Relaxed point defects in LiHg2AlSe4 (I-4)

Each is one defect in a periodic cell, named by the atoms that it adds and removes. Nearby atoms may have rearranged, and its site needn't be the most stable one. Unless it was free, the lattice is the bulk crystal's, which may come from another functional.

One Hg vacancy (Al8Hg15Li8Se32), relaxed in r2SCAN+rVV10:
63
Lattice="-11.7471 0 0 0 -11.7471 0 17.6206 17.6206 11.8331" pbc="T T T"
Hg -8.835 -3.015 0.041
Hg -2.805 -9.157 0.052
Li -5.906 -5.906 0.062
Li 0.01 -5.933 0.11
Li -5.898 -0.008 0.052
Li -0.108 0.003 0.132
Se -1.491 -4.366 1.323
Se -4.194 -7.148 1.393
Se 1.574 -1.261 1.486
Se -7.576 -4.786 1.59
Se -4.439 -1.312 1.59
Se -7.321 1.358 1.614
Se -1.391 1.332 1.761
Se 0.886 -7.186 2.249
Al -2.745 -5.792 2.726
Hg -0.081 -2.779 2.942
Al -2.937 0.02 2.935
Hg -5.885 -3.141 2.974
Al 2.938 0.021 2.997
Hg -5.802 3.226 2.954
Al 2.688 -5.797 3.199
Se -0.948 4.61 3.816
Se 1.583 1.492 4.202
Se -4.234 1.505 4.348
Se -4.089 -4.636 4.356
Se 4.296 -1.435 4.351
Se 1.644 -4.161 4.539
Se -1.734 -1.391 4.474
Se 4.116 4.464 4.46
Hg 0.207 -0.004 5.742
Hg 5.867 0.091 5.862
Li -2.81 2.849 5.862
Li 2.858 2.786 5.871
Hg 5.868 5.818 5.918
Li 8.77 8.75 5.891
Li 3.034 -2.762 6.025
Hg 0.07 6.055 5.991
Se 10.408 1.602 7.382
Se 7.326 4.115 7.373
Se 1.376 4.188 7.385
Se 4.489 7.534 7.406
Se 7.269 10.088 7.38
Se 4.405 1.62 7.469
Se 10.244 7.51 7.499
Se 1.396 10.113 7.496
Hg 2.892 5.874 8.779
Hg 8.786 11.787 8.752
Al 5.87 2.884 8.866
Al 11.714 2.924 8.868
Hg 8.752 5.746 8.908
Al 11.727 8.815 8.892
Al 5.865 8.853 8.858
Hg 2.929 11.718 9.011
Se 4.635 4.422 10.233
Se 7.043 7.316 10.3
Se 12.992 7.349 10.303
Se 10.41 10.239 10.315
Se 7.136 13.198 10.318
Se 10.451 4.314 10.363
Se 4.586 10.165 10.382
Se 12.973 13.284 10.355
Hg 9.024 8.383 11.544
Hg 14.588 14.911 11.703
